Relaxed surfaces of FeCo3Ga2 (P4/mmm)

Miller indices refer to the conventional cell with roughly a = 2.9 Å, c = 8.6 Å. A slab's termination, or an adsorbate's site, needn't be the most stable one. Unless it was free, the lattice is the bulk crystal's, which may come from another functional.

A (103) slab (18 Co, 6 Fe and 12 Ga atoms, net moment 30.4 μB), relaxed in r2SCAN:
36
Lattice="2.869 0 0 0 12.0769 0 0 0 24.2716" pbc="T T F"
Ga 0 1.976 7.013
Ga 0 6.002 6.982
Fe 0 10.046 7.138
Co 1.435 12.009 7.095
Co 1.435 3.977 7.164
Co 1.435 8.047 7.155
Ga 0 3.983 9.149
Co 1.435 6.018 9.147
Fe 0 7.992 9.085
Co 1.435 9.987 9.087
Ga 0 12.05 9.091
Co 1.435 1.985 9.173
Fe 0 5.951 11.118
Co 1.435 7.932 11.081
Ga 0 9.96 11.12
Co 1.435 11.974 11.124
Ga 0 1.923 11.166
Co 1.435 3.965 11.177
Co 1.435 5.876 13.094
Ga 0 7.918 13.106
Co 1.435 9.944 13.147
Co 1.435 1.909 13.19
Fe 0 3.89 13.153
Ga 0 11.957 13.152
Co 1.435 3.823 15.124
Ga 0 5.857 15.122
Co 1.435 7.856 15.099
Fe 0 1.849 15.186
Ga 0 9.868 15.18
Co 1.435 11.931 15.184
Co 1.435 1.794 17.116
Co 1.435 5.864 17.107
Fe 0 11.872 17.134
Co 1.435 9.909 17.177
Ga 0 3.839 17.29
Ga 0 7.865 17.259

A (110) slab (18 Co, 6 Fe and 12 Ga atoms, net moment 30.8 μB), relaxed in r2SCAN:
36
Lattice="4.0574 0 0 0 8.4716 0 0 0 24.2836" pbc="T T F"
Ga 0 2.794 6.908
Ga 0 5.677 6.908
Fe 0 0 7.139
Co 2.029 1.394 7.122
Co 2.029 4.236 7.079
Co 2.029 7.077 7.122
Fe 2.029 0 9.091
Co 0 1.364 9.103
Ga 2.029 2.828 9.099
Co 0 4.236 9.137
Ga 2.029 5.644 9.099
Co 0 7.107 9.103
Fe 0 0 11.126
Co 2.029 1.362 11.128
Ga 0 2.802 11.127
Ga 0 5.67 11.127
Co 2.029 7.109 11.128
Co 2.029 4.236 11.151
Co 0 4.236 13.132
Fe 2.029 0 13.157
Co 0 1.362 13.155
Ga 2.029 2.802 13.157
Ga 2.029 5.67 13.157
Co 0 7.109 13.155
Co 2.029 4.236 15.146
Fe 0 0 15.193
Co 2.029 1.364 15.18
Ga 0 2.828 15.185
Ga 0 5.644 15.185
Co 2.029 7.107 15.18
Fe 2.029 0 17.144
Co 0 1.394 17.161
Co 0 4.236 17.205
Co 0 7.077 17.161
Ga 2.029 2.794 17.376
Ga 2.029 5.677 17.376

A (102) slab (30 Co, 10 Fe and 20 Ga atoms, net moment 53.5 μB), relaxed in r2SCAN:
60
Lattice="2.869 0 0 0 20.4641 0 0 0 26.0172" pbc="T T F"
Fe 0 20.293 7.151
Co 1.435 18.472 7.552
Co 1.435 8.412 7.667
Ga 0 6.272 7.82
Ga 0 16.428 7.764
Co 1.435 14.473 8.296
Co 1.435 4.339 8.353
Ga 0 2.367 8.469
Ga 0 12.506 8.496
Co 1.435 10.475 8.922
Co 1.435 0.357 8.971
Fe 0 18.826 9.47
Fe 0 8.607 9.552
Co 1.435 6.695 9.928
Co 1.435 16.903 9.874
Ga 0 14.885 10.22
Ga 0 4.678 10.281
Co 1.435 2.68 10.622
Co 1.435 12.9 10.617
Ga 0 0.726 10.996
Ga 0 10.943 10.965
Co 1.435 19.194 11.402
Co 1.435 8.968 11.467
Fe 0 17.246 11.806
Fe 0 7.02 11.87
Co 1.435 15.305 12.204
Co 1.435 5.081 12.266
Ga 0 3.07 12.611
Ga 0 13.29 12.578
Co 1.435 1.094 13.009
Co 1.435 11.326 13.009
Ga 0 9.361 13.439
Ga 0 19.581 13.406
Co 1.435 7.346 13.813
Co 1.435 17.57 13.751
Fe 0 15.631 14.147
Fe 0 5.405 14.211
Co 1.435 3.457 14.615
Co 1.435 13.684 14.55
Ga 0 1.462 15.021
Ga 0 11.708 15.052
Co 1.435 9.751 15.4
Co 1.435 19.972 15.395
Ga 0 17.974 15.736
Ga 0 7.766 15.797
Co 1.435 5.748 16.143
Co 1.435 15.957 16.089
Fe 0 3.825 16.547
Fe 0 14.044 16.465
Co 1.435 1.83 17.046
Co 1.435 12.176 17.095
Ga 0 10.145 17.521
Ga 0 20.284 17.548
Co 1.435 8.178 17.721
Co 1.435 18.313 17.665
Ga 0 16.379 18.198
Ga 0 6.223 18.253
Co 1.435 14.24 18.35
Co 1.435 4.179 18.466
Fe 0 2.358 18.866

A (104) slab (18 Co, 6 Fe and 12 Ga atoms, net moment 31.8 μB), relaxed in r2SCAN with the first 14 atoms held:
36
Lattice="2.869 0 0 0 14.2644 0 0 0 24.0523" pbc="T T F"
Ga 0 10.702 10.167
Co 1.435 12.715 10.478
Fe 0 0.415 10.723
Co 1.435 2.379 10.968
Ga 0 4.392 11.28
Co 1.435 6.393 11.575
Ga 0 8.394 11.87
Co 1.435 10.407 12.182
Fe 0 12.371 12.427
Co 1.435 0.071 12.672
Ga 0 2.083 12.984
Co 1.435 4.085 13.279
Ga 0 6.086 13.574
Co 1.435 8.099 13.886
Co 1.435 3.033 7.157
Fe 0 4.994 7.393
Co 1.435 6.961 7.57
Ga 0 9.003 7.772
Co 1.435 10.976 8.197
Ga 0 13.009 8.366
Co 1.435 0.762 8.755
Fe 0 2.701 9.01
Co 1.435 4.702 9.3
Ga 0 6.736 9.561
Co 1.435 8.719 9.903
Fe 0 10.069 14.149
Co 1.435 12.025 14.372
Ga 0 14.044 14.645
Co 1.435 1.861 14.996
Ga 0 3.834 15.384
Co 1.435 5.834 15.553
Fe 0 7.769 15.814
Co 1.435 9.714 16.059
Ga 0 11.673 16.53
Co 1.435 13.656 16.568
Ga 0 1.257 16.896

A (102) slab (15 Co, 5 Fe and 10 Ga atoms, net moment 26.6 μB), relaxed in r2SCAN with the first 12 atoms held:
30
Lattice="2.869 0 0 0 10.232 0 0 0 25.5942" pbc="T T F"
Co 1.435 2.703 10.633
Ga 0 0.717 11.021
Co 1.435 8.948 11.398
Fe 0 7.014 11.821
Co 1.435 5.081 12.244
Ga 0 3.079 12.621
Co 1.435 1.094 13.009
Ga 0 9.34 13.397
Co 1.435 7.339 13.773
Fe 0 5.405 14.196
Co 1.435 3.472 14.619
Ga 0 1.47 14.996
Fe 0 10.084 7.166
Co 1.435 8.266 7.556
Ga 0 6.237 7.773
Co 1.435 4.309 8.307
Ga 0 2.347 8.489
Co 1.435 0.358 8.995
Fe 0 8.597 9.474
Co 1.435 6.681 9.89
Ga 0 4.678 10.255
Co 1.435 9.739 15.361
Ga 0 7.754 15.761
Co 1.435 5.743 16.138
Fe 0 3.813 16.513
Co 1.435 1.934 17.085
Ga 0 10.114 17.481
Co 1.435 8.139 17.68
Ga 0 6.188 18.233
Co 1.435 4.021 18.389

A (104) slab (36 Co, 12 Fe and 24 Ga atoms, net moment 62.1 μB), relaxed in r2SCAN:
72
Lattice="2.869 0 0 0 28.5287 0 0 0 24.3636" pbc="T T F"
Co 1.435 1.611 7.204
Ga 0 3.547 7.193
Ga 0 17.733 7.359
Co 1.435 5.464 7.679
Co 1.435 19.683 7.699
Fe 0 7.391 7.919
Fe 0 21.622 7.985
Co 1.435 9.322 8.162
Co 1.435 23.545 8.226
Ga 0 11.331 8.349
Ga 0 25.56 8.412
Co 1.435 13.244 8.845
Ga 0 15.251 8.949
Co 1.435 27.44 8.905
Ga 0 0.915 9.028
Co 1.435 3.058 9.35
Co 1.435 17.268 9.352
Fe 0 5.038 9.575
Fe 0 19.281 9.614
Co 1.435 7.029 9.848
Co 1.435 21.252 9.9
Ga 0 9.055 10.144
Ga 0 23.283 10.211
Co 1.435 11.023 10.49
Co 1.435 25.243 10.566
Ga 0 12.998 10.812
Ga 0 27.235 10.838
Co 1.435 0.742 11.095
Co 1.435 15.015 11.077
Fe 0 2.711 11.29
Fe 0 16.962 11.314
Co 1.435 4.692 11.531
Co 1.435 18.932 11.551
Ga 0 6.712 11.834
Ga 0 20.946 11.898
Co 1.435 8.719 12.148
Co 1.435 22.947 12.216
Ga 0 10.721 12.466
Ga 0 24.955 12.53
Co 1.435 12.735 12.813
Co 1.435 26.974 12.833
Fe 0 14.705 13.05
Fe 0 0.427 13.074
Co 1.435 2.396 13.269
Co 1.435 16.652 13.286
Ga 0 4.432 13.526
Ga 0 18.669 13.551
Co 1.435 6.424 13.798
Co 1.435 20.644 13.874
Ga 0 8.383 14.153
Ga 0 22.612 14.22
Co 1.435 10.415 14.463
Co 1.435 24.638 14.516
Fe 0 12.386 14.749
Fe 0 26.629 14.789
Co 1.435 0.08 15.013
Co 1.435 14.398 15.012
Ga 0 2.223 15.335
Ga 0 16.416 15.415
Co 1.435 4.227 15.459
Co 1.435 18.422 15.519
Ga 0 6.106 15.951
Ga 0 20.336 16.015
Co 1.435 8.121 16.138
Co 1.435 22.344 16.201
Fe 0 10.044 16.379
Fe 0 24.276 16.444
Co 1.435 11.984 16.665
Co 1.435 26.202 16.685
Ga 0 13.934 17.005
Co 1.435 1.527 17.159
Ga 0 28.12 17.171

A (104) slab (18 Co, 6 Fe and 12 Ga atoms, net moment 30 μB), relaxed in r2SCAN with the first 14 atoms held:
36
Lattice="2.869 0 0 0 14.2644 0 0 0 24.0682" pbc="T T F"
Co 1.435 11.009 10.182
Ga 0 13.011 10.478
Co 1.435 0.759 10.789
Fe 0 2.723 11.034
Co 1.435 4.687 11.28
Ga 0 6.7 11.591
Co 1.435 8.701 11.886
Ga 0 10.702 12.182
Co 1.435 12.715 12.493
Fe 0 0.415 12.738
Co 1.435 2.379 12.984
Ga 0 4.392 13.295
Co 1.435 6.393 13.59
Ga 0 8.394 13.886
Ga 0 3.468 7.078
Co 1.435 5.417 7.414
Fe 0 7.36 7.671
Co 1.435 9.295 7.89
Ga 0 11.32 8.054
Co 1.435 13.251 8.521
Ga 0 0.998 8.653
Co 1.435 3.015 9.077
Fe 0 5.027 9.332
Co 1.435 7.004 9.593
Ga 0 9.038 9.876
Co 1.435 10.414 14.189
Fe 0 12.387 14.457
Co 1.435 0.091 14.667
Ga 0 2.174 15.009
Co 1.435 4.17 15.321
Ga 0 6.128 15.73
Co 1.435 8.141 15.847
Fe 0 10.07 16.116
Co 1.435 12.01 16.374
Ga 0 13.965 16.793
Co 1.435 1.694 16.883

A (105) slab (21 Co, 7 Fe and 14 Ga atoms, net moment 38.4 μB), relaxed in r2SCAN:
42
Lattice="2.869 0 0 0 16.66 0 0 0 23.8906" pbc="T T F"
Ga 0 1.633 7.176
Co 1.435 9.723 7.211
Fe 0 11.642 7.64
Co 1.435 3.448 7.716
Ga 0 5.412 7.959
Co 1.435 13.569 8.002
Ga 0 15.556 8.409
Co 1.435 7.361 8.533
Co 1.435 0.824 8.992
Fe 0 9.236 9.036
Co 1.435 11.175 9.52
Ga 0 2.852 9.59
Co 1.435 4.845 10.039
Ga 0 13.156 9.979
Fe 0 6.785 10.428
Co 1.435 15.102 10.472
Ga 0 0.385 10.966
Co 1.435 8.703 10.95
Co 1.435 2.355 11.532
Ga 0 10.671 11.474
Fe 0 4.308 11.945
Co 1.435 12.638 11.945
Co 1.435 6.26 12.359
Ga 0 14.605 12.416
Ga 0 8.23 12.925
Co 1.435 16.573 12.94
Co 1.435 10.173 13.418
Fe 0 1.83 13.463
Co 1.435 3.771 13.851
Ga 0 12.12 13.912
Ga 0 5.764 14.301
Co 1.435 14.101 14.371
Co 1.435 7.791 14.898
Fe 0 16.039 14.854
Co 1.435 1.255 15.358
Ga 0 9.72 15.482
Ga 0 3.203 15.932
Co 1.435 11.707 15.888
Co 1.435 5.168 16.175
Fe 0 13.634 16.251
Ga 0 6.983 16.715
Co 1.435 15.553 16.68

A (001) slab (12 Co, 4 Fe and 8 Ga atoms, net moment 20.7 μB), relaxed in r2SCAN with the first 12 atoms held:
24
Lattice="4.0574 0 0 0 4.0574 0 0 0 31.0833" pbc="T T F"
Ga 0 0 12.689
Ga 2.029 2.029 12.689
Co 2.029 0 14.115
Co 0 2.029 14.115
Ga 0 0 15.542
Ga 2.029 2.029 15.542
Co 2.029 0 16.988
Co 0 2.029 16.988
Fe 0 0 18.351
Fe 2.029 2.029 18.351
Co 2.029 0 19.715
Co 0 2.029 19.715
Ga 0 0 7.269
Co 2.029 0 8.559
Co 0 2.029 8.559
Fe 0 0 9.909
Fe 2.029 2.029 9.86
Co 2.029 0 11.271
Co 0 2.029 11.271
Ga 2.029 2.029 21.111
Ga 0 0 21.257
Co 2.029 0 22.514
Co 0 2.029 22.514
Ga 2.029 2.029 23.783

A (215) slab (30 Co, 10 Fe and 20 Ga atoms, net moment 50.4 μB), relaxed in r2SCAN:
60
Lattice="6.4154 0 0 0 10.6267 0 0 0 24.6926" pbc="T T F"
Ga 6.388 6.036 7.143
Co 4.422 4.59 7.534
Fe 2.496 3.096 7.879
Ga 3.753 6.877 7.921
Co 5.628 8.409 7.929
Co 0.558 1.654 8.227
Ga 5.104 0.12 8.267
Co 1.944 5.321 8.459
Fe 6.413 3.915 8.754
Co 3.329 9.116 8.787
Co 4.53 2.423 9.041
Ga 1.308 7.704 8.96
Ga 2.626 0.804 9.23
Co 5.77 6.156 9.538
Co 0.688 9.961 9.683
Fe 3.863 4.652 9.8
Co 1.915 3.14 10.125
Ga 5.157 8.46 10.248
Ga 6.387 1.611 10.53
Co 3.2 6.893 10.482
Co 4.468 0.121 10.818
Fe 1.283 5.42 10.808
Co 5.78 3.947 11.131
Ga 2.562 9.229 11.149
Ga 3.857 2.4 11.463
Co 0.665 7.668 11.518
Co 1.946 0.897 11.786
Fe 5.122 6.203 11.856
Co 3.216 4.7 12.13
Ga 0.017 9.996 12.14
Ga 1.266 3.172 12.553
Co 4.482 8.469 12.563
Fe 2.576 6.965 12.836
Co 5.752 1.644 12.907
Ga 3.842 0.141 13.229
Co 0.618 5.5 13.175
Ga 5.137 3.94 13.544
Co 1.919 9.221 13.562
Co 3.231 2.421 13.875
Fe 0 7.748 13.885
Ga 1.311 0.931 14.162
Co 4.498 6.275 14.211
Ga 2.542 4.709 14.445
Co 5.784 10.028 14.568
Fe 3.836 8.516 14.892
Co 0.595 3.208 15.009
Co 1.928 7.012 15.155
Ga 5.072 1.738 15.463
Co 3.168 0.118 15.652
Ga 6.391 5.464 15.733
Co 4.37 4.052 15.906
Fe 1.286 9.254 15.938
Co 5.754 7.847 16.234
Ga 2.594 2.421 16.426
Co 0.725 0.888 16.466
Co 2.071 4.759 16.764
Ga 3.945 6.292 16.772
Fe 5.202 10.072 16.814
Co 3.276 8.578 17.158
Ga 1.31 7.133 17.549

A (203) slab (27 Co, 9 Fe and 18 Ga atoms, net moment 49.9 μB), relaxed in r2SCAN with the first 24 atoms held:
54
Lattice="2.869 0 0 0 19.0042 0 0 0 26.2618" pbc="T T F"
Co 1.435 0.528 10.885
Co 1.435 6.82 10.863
Co 1.435 13.24 10.907
Fe 0 4.954 11.525
Ga 0 11.302 11.531
Ga 0 17.611 11.518
Co 1.435 15.672 12.142
Co 1.435 3.089 12.186
Co 1.435 9.38 12.164
Ga 0 1.15 12.81
Ga 0 7.459 12.797
Fe 0 13.806 12.803
Co 1.435 5.52 13.421
Co 1.435 18.233 13.443
Co 1.435 11.941 13.465
Fe 0 3.655 14.082
Ga 0 10.002 14.089
Ga 0 16.311 14.076
Co 1.435 1.789 14.744
Co 1.435 8.081 14.722
Co 1.435 14.373 14.7
Ga 0 6.16 15.355
Fe 0 12.507 15.361
Ga 0 18.854 15.368
Co 1.435 5.724 7.178
Ga 0 3.665 7.61
Fe 0 16.288 7.791
Co 1.435 7.902 8.223
Co 1.435 1.843 8.413
Co 1.435 14.531 8.401
Ga 0 18.925 8.79
Ga 0 12.54 8.859
Fe 0 6.192 9.02
Co 1.435 17.013 9.547
Co 1.435 10.702 9.65
Co 1.435 4.355 9.656
Ga 0 8.783 10.132
Ga 0 2.431 10.276
Fe 0 15.094 10.267
Co 1.435 4.221 15.971
Co 1.435 16.975 15.965
Co 1.435 10.596 16.094
Fe 0 2.37 16.579
Ga 0 15.067 16.589
Ga 0 8.654 16.829
Co 1.435 6.724 17.226
Co 1.435 13.071 17.294
Co 1.435 0.589 17.366
Fe 0 11.276 17.843
Ga 0 4.88 18.013
Ga 0 17.656 18.028
Co 1.435 2.769 18.43
Co 1.435 15.754 18.41
Ga 0 13.975 19.114
